Relaxed crystal structures

MgSO4 (P3121), relaxed in r2SCAN:
{"group": "P3_121", "cell": {"a": 5.026, "c": 11.459}, "sites": [["Mg", "3a", 0.4568, 0, "1/3"], ["S", "3b", 0.4514, 0, "5/6"], ["O", "6c", 0.4236, 0.3353, 0.4004], ["O", "6c", 0.4102, 0.2594, 0.8686]]}

MgSO4 (P21/c), relaxed in r2SCAN:
{"group": "P2_1/n", "cell": {"a": 7.552, "b": 7.796, "c": 4.852, "beta": 101.85}, "sites": [["Mg", "4e", 0.1831, 0.4679, 0.7518], ["S", "4e", 0.0801, 0.207, 0.2281], ["O", "4e", 0.0401, 0.3707, 0.3713], ["O", "4e", 0.227, 0.1145, 0.4114], ["O", "4e", 0.1371, 0.2548, 0.9657], ["O", "4e", 0.9162, 0.1038, 0.1714]]}
